Relaxed structures from a DFT study of interstitial H near the interface of amorphous SiO2 on amorphous InGaZnO4 (model 2)

They can include metastable forms and reference structures, such as a clean host or a free molecule. Learned potentials proposed many of the starting structures, and made any amorphous part.

A periodic cell (Ga20HIn20O150Si35Zn20, net moment 1 μB), relaxed in r2SCAN:
246
Lattice="11 0 0 0 11 0 0 0 26.7144" pbc="T T T"
In 10.958 9 0.045
O 6.962 1.469 0.146
In 8.382 5.84 0.135
O 3.447 9.033 0.088
Zn 8.994 1.132 0.233
Zn 10.682 3.502 0.625
O 7.196 3.977 0.566
O 6.619 6.926 0.731
O 6.739 9.498 0.902
Zn 5.869 0.209 0.986
O 9.708 10.503 0.977
Ga 2.507 10.479 1.091
Zn 2.638 7.524 1.22
O 9.675 7.742 1.242
Zn 2.321 2.501 1.737
O 3.916 6.203 1.705
O 9.509 2.37 1.793
O 1.422 9.124 1.812
O 4.199 10.996 1.774
O 0.993 4.021 2.023
O 9.054 5.297 2.105
O 1.593 0.797 2.152
In 8.442 9.188 2.236
Zn 10.531 0.678 2.442
Zn 10.67 6.547 2.366
In 7.861 3.407 2.575
In 5.679 6.629 2.604
O 3.511 3.272 2.972
O 1.455 6.789 2.95
In 2.8 5.189 3.187
O 6.583 1.936 3.329
O 7.444 7.599 3.438
Ga 4.552 10.2 3.434
O 8.921 10.757 3.525
Ga 1.653 8.537 3.636
O 6.721 5.027 3.651
O 3.556 8.678 3.696
In 0.029 3.541 3.802
Ga 8.464 5.946 3.841
O 6.347 10.133 3.77
Zn 4.802 2.33 4.004
O 0.133 1.565 4.248
Zn 1.9 0.766 4.253
Ga 7.349 0.615 4.406
O 9.109 4.03 4.393
O 10.037 6.723 4.414
O 3.849 0.559 4.471
O 4.412 6.182 4.458
O 0.93 9.945 4.629
Zn 10.062 0.01 5.141
O 1.539 4.577 5.068
Zn 6.886 8.631 5.11
Ga 5.724 5.079 5.34
Ga 3.729 7.629 5.5
O 8.61 1.285 5.633
O 4.577 3.556 5.604
O 1.829 7.715 5.555
O 5.022 8.935 5.989
Ga 2.761 3.523 6.099
In 0.267 6.286 6.06
O 6.674 6.707 6.119
O 8.314 9.523 6.09
O 6.157 0.92 6.237
O 2.342 1.707 6.254
In 8.978 3.194 6.38
In 4.292 0.002 6.486
O 7.019 4.199 6.451
Ga 1.109 9.421 6.47
O 10.956 10.885 6.929
O 9.558 5.277 7.071
O 4.016 6.582 7.132
Zn 7.837 0.355 7.274
Zn 6.107 2.641 7.269
O 10.859 2.968 7.308
Ga 7.766 5.793 7.312
O 2.699 9.811 7.292
Ga 0.843 1.428 7.366
O 10.906 8.24 7.436
Zn 5.605 7.699 7.504
Ga 9.114 8.829 7.55
O 2.812 3.971 7.876
O 8.036 2.236 8.147
O 1.102 6.028 8.162
Ga 2.968 5.775 8.381
O 8.307 7.393 8.388
Zn 10.909 4.481 8.509
O 4.439 0.548 8.575
Zn 3.316 2.315 8.815
O 8.44 10.127 8.761
O 1.58 1.394 9.046
O 5.382 3.016 9.037
O 7.149 5.33 9.054
O 5.49 8.688 9.072
Ga 0.696 7.706 9.212
In 3.6 9.626 9.175
O 2.632 7.65 9.638
Ga 8.63 2.675 9.819
Ga 8.73 6.16 9.842
Ga 5.708 4.604 9.896
Zn 9.943 10.599 9.944
O 9.522 4.369 10.044
O 3.942 5.382 10.024
O 0.521 9.458 9.986
In 7.167 8.964 10.228
O 9.998 1.519 10.256
O 10.467 6.848 10.305
In 5.326 1.266 10.405
Ga 0.746 2.071 10.53
O 3.548 2.353 10.856
O 1.228 3.854 10.88
O 7.355 2.156 11.104
O 3.552 10.524 11.079
Ga 3.577 7.085 11.243
O 7.957 7.159 11.215
Ga 3.095 4.115 11.357
O 6.194 10.558 11.358
O 8.853 9.77 11.484
Zn 10.933 5.125 11.561
O 6 4.764 11.695
In 1.575 10.043 11.68
O 5.258 7.727 11.852
O 1.096 1.079 12.016
O 2.736 5.764 12.312
In 7.799 0.448 12.378
In 9.663 8.028 12.36
O 2.727 8.346 12.438
Zn 6.77 3.361 12.739
In 4.561 9.569 12.7
In 6.736 6.407 12.8
O 3.821 3.505 13.039
O 10.772 6.394 12.954
In 2.652 1.759 13.177
O 0.338 9.228 13.318
Zn 1.446 7.153 13.366
O 6.242 1.71 13.506
O 7.96 4.721 13.624
O 10.264 3.523 13.787
O 2.463 10.71 13.845
O 8.989 0.718 13.929
O 8.164 7.622 13.902
In 3.517 5.128 14.227
H 0.073 3.282 14.273
O 5.49 10.408 14.308
O 5.317 6.301 14.45
Si 1.15 10.022 14.527
Si 9.043 4.128 14.689
Si 5.626 0.931 14.796
O 1.946 2.931 14.845
Si 9.559 0.027 15.235
O 0.18 0.085 15.226
O 4.141 1.581 15.163
O 2.221 6.496 15.157
Si 8.182 8.153 15.439
O 9.001 9.52 15.41
O 8.153 3.055 15.526
O 4.065 8.253 15.741
O 1.536 8.953 15.675
Si 5.341 7.267 15.779
Si 3.099 2.602 15.902
O 9.746 5.021 15.867
O 6.623 8.203 15.891
O 6.515 1.134 16.141
Si 2.552 7.792 16.102
O 3.937 4.04 16.168
O 9.118 0.812 16.571
Si 7.907 1.859 16.575
O 8.856 7.272 16.601
O 5.161 6.232 17.021
Si 9.324 5.857 17.188
O 2.584 2.046 17.286
Si 4.657 4.773 17.473
O 2.465 7.551 17.684
O 5.86 3.869 17.976
O 8.15 5.101 18.009
O 7.921 2.426 18.089
O 10.501 6.146 18.258
O 0.483 0.814 18.361
Si 1.755 1.808 18.632
Si 7.353 3.834 18.61
O 3.568 4.848 18.64
O 1.227 3.208 19.239
Si 2.506 7.919 19.26
O 9.785 9.749 19.308
O 2.942 9.447 19.527
Si 10.714 0.07 19.583
O 2.816 1.095 19.63
Si 10.796 6.543 19.808
O 1.061 7.543 19.855
O 3.57 7.015 20.059
O 7.342 3.857 20.218
Si 3.729 5.421 20.16
O 9.781 1.135 20.385
Si 2.509 10.721 20.435
O 9.62 7.414 20.518
O 0.069 5.149 20.607
O 0.912 10.631 20.602
Si 1.175 3.96 20.676
O 5.19 5.194 20.736
Si 9.218 8.977 20.662
O 2.597 4.667 21.02
O 7.625 9.044 21.004
Si 6.413 4.416 21.425
Si 9.299 0.586 21.84
O 0.93 2.798 21.775
O 7.679 0.532 21.94
O 9.766 9.983 21.871
O 3.195 10.811 21.871
Si 7.143 10.006 22.248
O 5.779 3.186 22.259
O 7.218 5.445 22.341
O 5.549 9.873 22.298
O 9.964 1.51 22.978
Si 4.322 10.648 23
Si 0.402 2.237 23.192
O 9.542 4.981 23.425
O 8.723 7.397 23.377
O 4.896 1.054 23.55
Si 8.182 5.87 23.567
Si 5.272 2.614 23.665
O 7.753 9.723 23.729
O 1.328 1.194 24.035
O 3.901 3.34 24.2
O 0.42 3.473 24.213
O 3.706 9.825 24.237
O 0.883 5.988 24.279
Si 8.793 8.66 24.391
Si 10.715 4.88 24.508
O 6.437 2.887 24.767
O 3.191 7.281 24.797
O 10.242 9.152 24.828
O 7.512 5.649 24.988
Si 3.922 8.642 25.315
Si 2.007 6.339 25.391
O 5.523 8.392 25.414
Si 1.158 1.242 25.663
Si 3.415 3.496 25.734
O 8.088 8.198 25.803
O 2.686 4.922 25.929
O 10.188 4.893 26.06
O 10.744 1.822 26.194
O 2.346 2.32 26.259
O 1.472 10.778 26.263
Si 6.341 2.939 26.391
Si 6.654 8.273 26.539
O 1.264 7.131 26.588
O 4.723 3.167 26.68

A periodic cell (Ga20HIn20O150Si35Zn20, charge -1), relaxed in r2SCAN:
246
Lattice="11 0 0 0 11 0 0 0 26.7144" pbc="T T T"
In 10.976 9.013 0.045
In 8.426 5.811 0.129
O 3.5 9.012 0.126
Zn 9.019 1.144 0.236
O 6.982 1.462 0.168
Zn 10.724 3.495 0.63
O 7.223 3.974 0.577
O 6.691 6.911 0.726
O 6.785 9.489 0.887
Zn 5.905 0.189 1.01
O 9.733 10.519 0.979
Ga 2.538 10.482 1.084
Zn 2.655 7.518 1.22
O 9.703 7.769 1.252
Zn 2.348 2.508 1.746
O 3.959 6.197 1.653
O 4.222 0.01 1.771
O 9.531 2.379 1.775
O 1.421 9.141 1.781
O 1.018 4.024 2.031
O 1.62 0.804 2.133
O 9.097 5.306 2.096
Zn 10.703 6.552 2.348
In 8.473 9.222 2.257
Zn 10.557 0.703 2.452
In 7.911 3.422 2.603
In 5.723 6.619 2.57
O 3.559 3.297 2.937
O 1.498 6.804 2.902
In 2.849 5.21 3.169
O 6.617 1.982 3.36
O 7.476 7.625 3.42
Ga 4.587 10.233 3.446
O 8.941 10.818 3.524
O 6.772 5.055 3.646
Ga 1.636 8.559 3.606
O 3.547 8.725 3.638
O 6.394 10.19 3.715
In 0.083 3.573 3.842
Ga 8.498 5.97 3.841
Zn 4.836 2.384 4.014
Zn 1.935 0.776 4.232
O 0.179 1.591 4.234
O 9.158 4.055 4.398
O 4.47 6.245 4.366
O 10.08 6.75 4.377
O 3.884 0.603 4.456
Ga 7.365 0.665 4.459
O 0.933 9.981 4.578
O 1.589 4.62 5.038
Zn 10.058 0.038 5.149
Zn 6.921 8.673 5.083
Ga 5.75 5.159 5.349
Ga 3.749 7.716 5.387
O 1.822 7.755 5.495
O 4.587 3.648 5.568
O 8.647 1.349 5.669
O 5.047 9.026 5.884
O 8.364 9.543 6.039
Ga 2.801 3.588 6.089
In 0.223 6.357 6.095
O 6.715 6.749 6.101
O 6.196 0.972 6.238
O 2.435 1.764 6.24
In 9.04 3.271 6.441
O 7.032 4.243 6.433
Ga 1.106 9.432 6.426
In 4.314 0.091 6.497
O 4.07 6.641 6.919
O 10.994 10.908 6.88
O 9.572 5.314 7.042
O 10.99 2.974 7.196
O 2.714 9.861 7.208
Zn 7.895 0.435 7.33
Ga 0.93 1.399 7.32
Zn 6.182 2.696 7.317
Ga 7.793 5.828 7.344
Zn 5.61 7.781 7.432
O 10.861 8.283 7.393
Ga 9.036 8.818 7.559
O 2.786 4.112 7.864
O 1.174 6.143 8.051
O 8.066 2.327 8.171
Ga 3.07 6.023 8.291
Zn 0.671 4.286 8.418
O 8.219 7.401 8.405
O 4.426 0.641 8.575
O 8.367 10.128 8.733
Zn 3.316 2.467 8.884
O 1.688 1.282 8.991
O 5.37 3.073 9.031
O 5.433 8.805 8.959
O 7.33 5.157 9.06
In 3.532 9.739 9.141
Ga 0.663 7.756 9.187
O 2.61 7.736 9.479
O 4.354 5.857 9.646
Ga 8.594 2.716 9.901
Ga 5.738 4.665 9.892
Ga 8.81 6.027 9.933
O 0.479 9.499 9.988
Zn 9.814 10.524 10.007
O 9.933 1.455 10.057
O 1.047 3.716 10.204
O 10.409 6.954 10.243
In 7.019 8.886 10.273
Ga 0.672 1.894 10.399
In 5.241 1.345 10.46
O 9.277 4.302 10.648
O 3.598 2.612 10.902
Ga 3.744 7.075 11.028
O 3.442 10.543 11.045
O 7.31 2.083 11.125
O 7.951 7.101 11.201
O 6.053 10.591 11.275
Ga 2.45 3.912 11.456
O 8.708 9.696 11.476
O 5.997 4.769 11.718
O 5.338 7.876 11.745
In 1.529 10.018 11.725
O 0.826 0.996 11.993
O 2.972 5.626 11.957
Zn 10.525 4.523 12.193
In 9.704 7.935 12.283
O 2.699 8.17 12.271
In 7.593 0.307 12.446
Zn 6.987 3.368 12.659
In 4.364 9.58 12.722
O 1.256 3.767 12.804
In 6.764 6.471 12.788
O 10.774 6.292 12.957
Zn 1.606 6.664 12.984
O 0.216 9.143 13.274
O 6.301 1.78 13.551
In 4.266 4.407 13.657
O 7.901 4.775 13.743
In 0.674 2.038 13.792
O 9.895 3.182 13.781
O 2.416 10.427 13.791
O 8.922 0.471 13.915
O 8.184 7.703 13.892
O 5.604 10.409 14.128
O 5.341 6.36 14.299
Si 1.097 9.829 14.472
Si 5.634 0.902 14.755
Si 8.934 4.023 14.759
O 0.155 0.05 15.073
O 4.177 1.464 15.176
O 1.78 2.666 15.348
O 2.079 6.372 15.263
Si 9.506 10.907 15.266
Si 8.104 8.104 15.458
H 1.366 5.784 15.55
O 3.919 8.155 15.571
O 7.988 3.097 15.701
Si 5.265 7.23 15.653
O 1.358 8.853 15.737
O 9.013 9.425 15.665
O 9.819 4.907 15.844
O 6.523 8.218 15.846
Si 3.185 2.422 16.014
O 6.56 0.954 16.11
Si 2.456 7.75 16.118
O 3.978 3.858 16.263
O 9.181 0.863 16.526
Si 7.856 1.779 16.619
O 8.643 7.054 16.56
O 5.092 6.195 16.891
Si 9.354 5.752 17.157
Si 4.665 4.734 17.43
O 2.938 1.795 17.478
O 2.518 7.566 17.704
O 5.941 3.985 18.023
O 8.386 4.884 18.109
O 10.56 6.235 18.14
O 7.799 2.253 18.167
O 0.629 0.737 18.39
O 3.611 4.873 18.638
Si 1.915 1.726 18.691
Si 7.395 3.737 18.655
O 1.334 3.156 19.192
Si 2.553 7.913 19.283
O 9.827 9.726 19.285
Si 10.789 0.022 19.58
O 2.983 9.441 19.563
Si 10.829 6.537 19.722
O 1.096 7.527 19.847
O 2.837 1.088 19.867
O 3.611 7.015 20.09
Si 3.77 5.415 20.154
O 7.374 3.788 20.266
O 9.851 1.103 20.36
O 0.094 5.111 20.468
O 9.644 7.384 20.459
Si 2.524 10.657 20.536
Si 1.219 3.939 20.609
Si 9.244 8.948 20.629
O 0.926 10.536 20.647
O 5.22 5.178 20.759
O 2.616 4.669 21.001
O 7.65 9.02 20.981
Si 6.444 4.399 21.437
O 0.935 2.809 21.738
Si 9.343 0.562 21.808
O 7.722 0.517 21.904
O 9.778 9.949 21.851
O 3.173 10.663 21.987
Si 7.185 9.993 22.227
O 5.811 3.184 22.289
O 7.255 5.444 22.336
O 5.591 9.872 22.304
O 10.005 1.486 22.95
Si 4.369 10.618 23.046
Si 0.435 2.235 23.16
O 9.585 4.98 23.407
O 8.77 7.394 23.362
O 4.915 1.052 23.542
Si 8.226 5.868 23.554
Si 5.298 2.607 23.683
O 7.792 9.717 23.712
O 1.363 1.198 24.015
O 3.929 3.338 24.212
O 0.453 3.465 24.188
O 0.921 5.982 24.269
O 3.804 9.837 24.326
Si 8.84 8.661 24.374
Si 10.755 4.871 24.493
O 6.461 2.87 24.79
O 3.221 7.282 24.807
O 10.285 9.161 24.814
O 7.563 5.642 24.978
Si 2.032 6.34 25.391
O 5.57 8.33 25.429
Si 3.977 8.616 25.358
Si 1.19 1.242 25.646
Si 3.44 3.497 25.744
O 8.142 8.194 25.786
O 2.707 4.922 25.931
O 10.231 4.878 26.046
O 10.775 1.818 26.18
O 1.519 10.779 26.242
O 2.369 2.323 26.253
Si 6.363 2.93 26.414
Si 6.718 8.257 26.537
O 1.28 7.133 26.578
O 4.745 3.17 26.693

A periodic cell (Ga20HIn20O150Si35Zn20, charge -1), relaxed in r2SCAN:
246
Lattice="11 0 0 0 11 0 0 0 26.7144" pbc="T T T"
In 8.41 5.767 0.099
In 10.992 9.016 0.071
Zn 9.025 1.134 0.231
O 6.982 1.426 0.158
O 3.519 9.026 0.155
O 7.241 3.933 0.535
Zn 10.727 3.489 0.617
O 6.701 6.888 0.73
O 6.807 9.472 0.898
O 9.744 10.524 0.989
Zn 5.921 0.169 1.061
Ga 2.543 10.497 1.113
Zn 2.657 7.535 1.241
O 9.724 7.785 1.285
Zn 2.35 2.516 1.741
O 3.958 6.208 1.663
O 4.225 0.021 1.807
O 9.528 2.382 1.766
O 1.425 9.154 1.802
O 1.018 4.036 2.016
O 9.084 5.299 2.081
O 1.621 0.82 2.159
In 8.486 9.213 2.273
Zn 10.698 6.543 2.361
Zn 10.556 0.71 2.456
In 7.892 3.408 2.587
In 5.717 6.631 2.577
O 3.561 3.308 2.93
O 1.493 6.81 2.911
In 2.839 5.215 3.174
O 6.594 1.968 3.348
O 7.471 7.616 3.434
Ga 4.56 10.23 3.483
O 8.93 10.816 3.527
O 6.751 5.045 3.623
Ga 1.614 8.563 3.631
O 3.522 8.722 3.664
O 6.373 10.178 3.723
In 0.06 3.594 3.809
Ga 8.49 5.956 3.831
Zn 4.809 2.367 4.021
O 0.144 1.616 4.234
Zn 1.909 0.812 4.29
O 9.135 4.044 4.386
O 4.439 6.234 4.382
O 10.076 6.712 4.394
O 3.862 0.599 4.501
Ga 7.353 0.655 4.451
O 0.911 9.994 4.603
O 1.547 4.629 5.053
Zn 6.898 8.661 5.098
Zn 10.057 0.052 5.154
Ga 5.723 5.127 5.318
Ga 3.712 7.697 5.415
O 1.787 7.754 5.513
O 4.552 3.63 5.574
O 8.636 1.345 5.657
O 5.027 9.001 5.891
O 8.349 9.546 6.039
Ga 2.756 3.604 6.122
In 0.231 6.319 6.128
O 6.647 6.73 6.09
O 6.188 0.948 6.22
O 2.322 1.796 6.223
In 9.034 3.256 6.43
O 7.025 4.218 6.384
In 4.33 0.039 6.521
Ga 1.091 9.463 6.452
O 10.983 10.953 6.911
O 9.54 5.312 7.046
O 3.979 6.653 6.974
O 2.703 9.856 7.232
Zn 7.876 0.412 7.314
Zn 6.143 2.687 7.268
Ga 7.748 5.808 7.288
Ga 0.872 1.48 7.376
O 10.891 3.03 7.427
O 10.871 8.295 7.407
Zn 5.556 7.738 7.457
Ga 9.049 8.836 7.552
O 2.794 4.092 7.883
O 8.018 2.295 8.129
O 1.077 6.069 8.163
Ga 2.983 5.943 8.324
O 8.222 7.398 8.336
O 4.394 0.643 8.576
O 8.379 10.128 8.74
Zn 0.135 4.426 8.791
Zn 3.327 2.491 8.878
O 5.471 8.874 8.909
O 1.655 1.392 9.038
O 5.386 3.064 8.997
O 7.23 5.232 9.009
Ga 0.666 7.787 9.202
In 3.539 9.712 9.161
O 2.58 7.743 9.514
O 4.245 5.811 9.694
Ga 8.545 2.732 9.826
Ga 8.731 6.162 9.805
Ga 5.681 4.667 9.859
O 0.504 9.539 9.987
Zn 9.829 10.528 10.004
O 9.875 1.479 10.126
O 9.463 4.379 10.176
O 10.365 7.019 10.226
In 6.995 8.932 10.303
In 5.259 1.343 10.445
Ga 0.627 1.894 10.447
O 0.952 3.742 10.686
O 3.658 2.628 10.86
O 7.306 2.197 11.12
Ga 3.685 7.04 11.08
O 3.476 10.546 11.054
O 7.951 7.144 11.176
O 6.109 10.638 11.316
O 8.738 9.726 11.493
O 6.036 4.834 11.647
O 5.329 7.895 11.643
Ga 2.588 3.835 11.659
In 1.565 9.982 11.737
Zn 10.561 4.631 11.94
O 0.792 0.94 11.984
O 2.97 5.602 12.089
In 9.741 7.924 12.265
O 2.722 8.184 12.32
In 7.717 0.445 12.357
In 4.409 9.555 12.716
Zn 6.686 3.439 12.796
In 6.754 6.491 12.756
O 10.866 6.259 12.852
Zn 1.677 6.687 13.301
O 0.233 9.135 13.302
O 2.172 3.396 13.367
O 6.218 1.717 13.478
O 10.209 3.353 13.607
O 8.018 4.761 13.605
In 0.802 1.927 13.779
O 2.395 10.507 13.787
O 9.006 0.62 13.878
In 4.217 4.696 13.913
O 8.215 7.68 13.855
O 5.336 6.786 14.236
O 5.456 10.404 14.242
Si 1.128 9.822 14.491
Si 9.095 4.042 14.594
Si 5.546 0.926 14.735
O 0.21 0.107 15.067
O 2.366 6.447 15.122
O 4.085 1.581 15.15
Si 9.548 10.953 15.206
Si 8.209 8.121 15.412
O 8.181 3.004 15.458
H 1.483 3.659 15.495
O 9.131 9.44 15.503
O 1.614 2.728 15.748
Si 5.335 7.449 15.701
O 1.422 8.86 15.743
O 9.889 4.871 15.785
O 4.032 8.394 15.846
O 6.684 8.3 15.949
O 6.499 1.098 16.061
Si 2.551 7.728 16.071
Si 3.216 2.452 16.166
O 3.858 3.933 16.337
O 9.135 0.796 16.513
Si 7.883 1.817 16.505
O 8.849 7.101 16.474
O 5.175 6.226 16.793
Si 9.433 5.747 17.081
Si 4.676 4.838 17.422
O 3.019 1.698 17.555
O 2.489 7.473 17.676
O 5.921 3.987 17.937
O 7.856 2.356 18.031
O 8.33 4.97 17.972
O 10.591 6.146 18.148
O 0.665 0.737 18.424
Si 7.394 3.804 18.557
O 3.667 4.974 18.657
Si 1.962 1.693 18.767
O 1.428 3.155 19.207
Si 2.535 7.902 19.221
O 9.839 9.709 19.287
O 2.942 9.448 19.468
Si 10.803 0 19.592
Si 10.847 6.51 19.713
O 1.089 7.528 19.832
O 2.858 1.059 19.957
O 3.597 7.078 20.117
O 7.365 3.838 20.171
Si 3.8 5.487 20.183
O 9.862 1.084 20.363
O 9.65 7.356 20.443
O 0.138 5.097 20.483
Si 2.527 10.589 20.541
Si 1.277 3.946 20.624
Si 9.261 8.922 20.631
O 0.927 10.508 20.665
O 5.257 5.261 20.774
O 2.668 4.687 21.015
O 7.67 8.998 20.995
Si 6.484 4.436 21.392
O 0.983 2.806 21.741
Si 9.367 0.544 21.817
O 7.746 0.498 21.926
O 9.794 9.928 21.856
O 3.177 10.493 21.987
Si 7.214 9.971 22.245
O 5.851 3.228 22.258
O 7.341 5.452 22.275
O 5.623 9.844 22.331
O 10.04 1.48 22.943
Si 4.382 10.593 23.034
Si 0.47 2.23 23.159
O 4.876 1.081 23.404
O 9.629 4.966 23.394
O 8.825 7.383 23.372
Si 8.271 5.857 23.529
Si 5.303 2.614 23.628
O 7.818 9.695 23.731
O 1.389 1.189 24.017
O 3.949 3.35 24.189
O 0.492 3.462 24.188
O 0.948 5.987 24.274
Si 8.87 8.643 24.393
O 3.862 9.892 24.38
Si 10.79 4.868 24.49
O 6.462 2.805 24.757
O 3.225 7.325 24.811
O 10.304 9.162 24.841
O 7.572 5.61 24.933
Si 2.056 6.357 25.396
O 5.584 8.321 25.449
Si 3.998 8.641 25.384
Si 1.209 1.245 25.648
Si 3.46 3.505 25.723
O 8.162 8.152 25.794
O 2.748 4.94 25.918
O 10.244 4.875 26.036
O 10.786 1.815 26.172
O 2.379 2.342 26.244
O 1.541 10.79 26.261
Si 6.37 2.887 26.381
Si 6.738 8.24 26.549
O 1.297 7.135 26.589
O 4.761 3.158 26.669

A periodic cell (Ga20HIn20O150Si35Zn20, net moment 1 μB), relaxed in r2SCAN:
246
Lattice="11 0 0 0 11 0 0 0 26.7144" pbc="T T T"
In 10.966 9.01 0.048
In 8.413 5.816 0.136
O 3.497 9.016 0.131
Zn 9.013 1.149 0.24
O 6.976 1.472 0.166
Zn 10.719 3.504 0.629
O 7.22 3.976 0.584
O 6.681 6.914 0.735
O 6.764 9.488 0.898
Zn 5.882 0.187 0.965
O 9.721 10.519 0.983
Ga 2.529 10.48 1.078
Zn 2.655 7.517 1.221
O 9.694 7.768 1.264
Zn 2.349 2.506 1.731
O 3.946 6.188 1.667
O 4.215 0.019 1.767
O 9.538 2.383 1.798
O 1.422 9.139 1.791
O 1.017 4.024 2.037
O 1.611 0.803 2.136
O 9.085 5.304 2.117
In 8.459 9.219 2.254
Zn 10.554 0.693 2.448
Zn 10.69 6.552 2.36
In 7.905 3.42 2.607
In 5.714 6.603 2.576
O 1.484 6.794 2.92
O 3.529 3.276 2.974
In 2.83 5.197 3.171
O 6.617 1.982 3.381
O 7.464 7.614 3.426
Ga 4.583 10.226 3.43
O 8.942 10.808 3.533
Ga 1.642 8.549 3.608
O 6.765 5.038 3.662
O 3.554 8.712 3.651
O 6.384 10.18 3.734
In 0.065 3.549 3.827
Ga 8.487 5.964 3.857
Zn 4.831 2.367 4.019
Zn 1.935 0.757 4.209
O 0.186 1.575 4.259
Ga 7.374 0.652 4.448
O 9.157 4.044 4.429
O 4.461 6.215 4.38
O 10.065 6.739 4.41
O 3.874 0.584 4.459
O 0.938 9.962 4.594
O 1.569 4.59 5.073
Zn 6.903 8.661 5.072
Zn 10.074 0.035 5.152
Ga 5.748 5.127 5.357
Ga 3.745 7.682 5.397
O 1.826 7.729 5.51
O 4.59 3.615 5.598
O 8.644 1.329 5.682
O 5.041 8.989 5.914
O 8.348 9.525 6.033
Ga 2.802 3.564 6.108
In 0.233 6.304 6.091
O 6.728 6.71 6.1
O 6.183 0.942 6.259
O 2.453 1.736 6.29
Ga 1.111 9.395 6.431
In 4.292 0.066 6.493
In 9.041 3.245 6.463
O 7.029 4.21 6.468
O 4.075 6.587 6.936
O 10.996 10.87 6.905
O 9.568 5.286 7.112
O 2.708 9.825 7.239
Zn 7.88 0.386 7.305
Ga 0.938 1.361 7.341
Zn 6.175 2.657 7.324
O 10.976 2.926 7.252
Ga 7.78 5.794 7.364
Zn 5.617 7.734 7.415
O 10.863 8.233 7.394
Ga 9.05 8.771 7.516
O 2.8 4.07 7.903
O 1.194 6.101 8.051
O 8.054 2.268 8.204
Ga 3.091 5.989 8.323
Zn 0.698 4.246 8.427
O 8.183 7.402 8.413
O 4.421 0.579 8.588
O 8.403 10.089 8.709
Zn 3.341 2.417 8.892
O 1.694 1.278 9.026
O 5.41 8.642 9.013
O 5.401 3.001 9.081
O 7.301 5.131 9.097
In 3.564 9.658 9.147
Ga 0.671 7.677 9.173
O 2.624 7.662 9.518
O 4.331 5.774 9.728
Ga 8.585 2.599 9.925
Ga 5.726 4.598 9.947
Zn 9.877 10.467 9.945
Ga 8.811 5.917 9.952
O 0.507 9.414 9.984
O 9.952 1.389 10.087
In 7.137 8.801 10.12
O 10.408 6.846 10.213
O 1.016 3.724 10.261
Ga 0.678 1.878 10.428
In 5.235 1.254 10.462
O 9.19 4.195 10.748
O 3.643 2.6 10.955
Ga 3.766 7.035 11.094
O 3.481 10.51 11.056
O 6.128 10.475 11.109
O 7.333 1.966 11.237
O 7.956 7.037 11.176
O 8.793 9.596 11.423
Ga 2.466 3.891 11.467
In 1.546 9.982 11.705
O 5.988 4.685 11.809
O 5.326 7.838 11.896
O 0.857 0.971 12.01
O 3.118 5.538 12.105
Zn 10.583 4.47 12.184
In 9.77 7.848 12.228
O 2.69 8.126 12.286
In 7.613 0.086 12.376
Zn 7.333 3.383 12.582
O 1.323 3.737 12.847
In 6.8 6.471 12.79
In 4.365 9.582 12.756
O 10.848 6.237 12.927
Zn 1.686 6.577 13.084
O 0.213 9.119 13.239
In 4.512 4.256 13.518
O 8.046 4.839 13.694
In 0.716 2.015 13.815
O 5.924 2.534 13.756
O 9.958 3.192 13.81
O 8.231 7.699 13.836
O 2.414 10.408 13.786
O 5.714 10.886 13.777
O 8.759 0.577 13.916
O 5.399 6.098 14.319
Si 1.065 9.822 14.438
Si 5.568 1.243 14.694
Si 9.036 4.102 14.765
O 0.077 0.044 14.98
O 4.047 1.43 15.211
Si 9.426 10.946 15.214
O 1.964 6.356 15.284
O 1.692 2.668 15.445
O 3.877 8.033 15.37
Si 8.066 8.11 15.39
H 1.192 5.845 15.574
Si 5.23 7.126 15.564
O 6.441 8.197 15.619
O 8.92 9.463 15.596
O 8.078 3.208 15.716
O 1.346 8.874 15.717
O 9.885 5.029 15.837
O 6.534 1.148 16.008
Si 3.127 2.465 16.053
Si 2.432 7.748 16.067
O 4.002 3.887 16.157
O 9.141 0.887 16.487
O 8.543 7.088 16.542
Si 7.866 1.872 16.587
O 5.069 6.222 16.887
Si 9.337 5.827 17.156
Si 4.66 4.735 17.388
O 2.97 1.926 17.555
O 2.595 7.647 17.646
O 5.954 4.006 17.96
O 7.808 2.294 18.145
O 8.393 4.921 18.091
O 10.527 6.349 18.127
O 0.64 0.788 18.391
Si 7.396 3.775 18.638
O 3.606 4.856 18.595
Si 1.908 1.788 18.735
O 1.298 3.204 19.22
Si 2.594 7.965 19.238
O 9.81 9.788 19.277
O 3.017 9.488 19.544
Si 10.793 0.066 19.578
Si 10.841 6.614 19.712
O 1.133 7.576 19.782
O 2.822 1.133 19.906
O 3.649 7.037 20.009
Si 3.773 5.436 20.107
O 7.362 3.818 20.245
O 9.874 1.155 20.37
O 0.089 5.186 20.452
O 9.678 7.458 20.474
Si 2.528 10.679 20.538
Si 1.202 4.008 20.624
Si 9.248 9.012 20.634
O 0.93 10.538 20.622
O 5.217 5.189 20.719
O 2.61 4.735 20.975
O 7.656 9.066 20.985
Si 6.434 4.422 21.427
Si 9.346 0.615 21.814
O 0.926 2.897 21.771
O 7.724 0.559 21.911
O 9.786 10.006 21.854
O 3.164 10.656 21.993
Si 7.189 10.034 22.235
O 5.797 3.212 22.282
O 7.245 5.462 22.33
O 5.595 9.904 22.309
O 10.001 1.539 22.958
Si 4.365 10.637 23.049
Si 0.43 2.283 23.178
O 9.571 4.997 23.42
O 8.747 7.412 23.367
O 4.896 1.08 23.534
Si 8.208 5.884 23.558
Si 5.286 2.632 23.678
O 7.797 9.748 23.718
O 1.357 1.231 24.018
O 3.92 3.364 24.214
O 0.443 3.491 24.232
O 0.902 6.008 24.276
O 3.811 9.861 24.339
Si 8.829 8.676 24.38
Si 10.738 4.899 24.51
O 6.45 2.885 24.788
O 3.205 7.302 24.802
O 10.279 9.165 24.82
O 7.545 5.656 24.982
Si 2.021 6.357 25.392
O 5.56 8.329 25.432
Si 3.97 8.628 25.357
Si 1.185 1.256 25.649
Si 3.433 3.517 25.746
O 8.133 8.21 25.795
O 2.697 4.941 25.935
O 10.218 4.903 26.066
O 10.77 1.824 26.196
O 1.514 10.79 26.241
O 2.365 2.339 26.264
Si 6.355 2.942 26.411
Si 6.705 8.258 26.541
O 1.274 7.145 26.587
O 4.738 3.187 26.697
